Relaxed crystal structures

MgAg3Sn (R-3m), relaxed in r2SCAN+rVV10:
{"group": "R-3m", "cell": {"a": 4.72, "c": 28.892}, "sites": [["Ag", "3a", 0, 0, 0], ["Ag", "3b", 0, 0, 0.5], ["Ag", "6c", 0, 0, 0.1025], ["Ag", "6c", 0, 0, 0.3002], ["Mg", "6c", 0, 0, 0.1999], ["Sn", "6c", 0, 0, 0.4008]]}

Sr2Ag2Sn3 (Cmcm), relaxed in r2SCAN+rVV10:
{"group": "Cmcm", "cell": {"a": 4.824, "b": 20.748, "c": 7.589}, "sites": [["Sr", "4c", 0, 0.0555, 0.25], ["Sr", "4c", 0, 0.839, 0.25], ["Ag", "8f", 0, 0.3089, 0.5604], ["Sn", "4c", 0, 0.2241, 0.25], ["Sn", "8f", 0, 0.4363, 0.0651]]}

RbAgSn3 (I4mm), relaxed in r2SCAN+rVV10:
{"group": "I4mm", "cell": {"a": 4.887, "c": 12.1}, "sites": [["Rb", "2a", 0, 0, 0], ["Ag", "2a", 0, 0, 0.378], ["Sn", "2a", 0, 0, 0.6085], ["Sn", "4b", 0, 0.5, 0.2569]]}

Ba3Ag4Sn4 (Immm), relaxed in r2SCAN+rVV10:
{"group": "Immm", "cell": {"a": 4.824, "b": 4.849, "c": 27.707}, "sites": [["Ba", "2a", 0, 0, 0], ["Ba", "4j", 0.5, 0, 0.3482], ["Ag", "4i", 0, 0, 0.2498], ["Ag", "4j", 0.5, 0, 0.0986], ["Sn", "4i", 0, 0, 0.4489], ["Sn", "4j", 0.5, 0, 0.1985]]}

Ba3Ag4Sn4 (Immm), relaxed in r2SCAN+rVV10:
{"group": "Immm", "cell": {"a": 16.418, "b": 7.563, "c": 4.999}, "sites": [["Ba", "2d", 0.5, 0, 0.5], ["Ba", "4e", 0.1365, 0, 0], ["Ag", "8n", 0.3349, 0.1866, 0], ["Sn", "4f", 0.2162, 0.5, 0], ["Sn", "4h", 0, 0.1838, 0.5]]}

Sr3Ag4Sn4 (Immm), relaxed in r2SCAN+rVV10:
{"group": "Immm", "cell": {"a": 15.743, "b": 7.538, "c": 4.79}, "sites": [["Sr", "2d", 0.5, 0, 0.5], ["Sr", "4e", 0.1302, 0, 0], ["Ag", "8n", 0.3303, 0.1896, 0], ["Sn", "4f", 0.2186, 0.5, 0], ["Sn", "4h", 0, 0.1877, 0.5]]}

Sr3Ag4Sn4 (Immm), relaxed in r2SCAN+rVV10:
{"group": "Immm", "cell": {"a": 4.575, "b": 4.748, "c": 27.575}, "sites": [["Sr", "2a", 0, 0, 0], ["Sr", "4j", 0.5, 0, 0.3488], ["Ag", "4i", 0, 0, 0.2517], ["Ag", "4j", 0.5, 0, 0.0969], ["Sn", "4i", 0, 0, 0.4492], ["Sn", "4j", 0.5, 0, 0.195]]}

BaAg6Sn2 (R-3m), relaxed in r2SCAN+rVV10:
{"group": "R-3m", "cell": {"a": 7.02, "c": 14.715}, "sites": [["Ba", "3a", 0, 0, 0], ["Sn", "6c", 0, 0, 0.3742], ["Ag", "18h", 0.5347, 0.4653, 0.1202]]}

CaAg6Sn2 (R-3m), relaxed in r2SCAN+rVV10:
{"group": "R-3m", "cell": {"a": 5.717, "c": 20.814}, "sites": [["Ca", "3a", 0, 0, 0], ["Sn", "6c", 0, 0, 0.333], ["Ag", "18h", 0.5024, 0.4976, 0.1136]]}
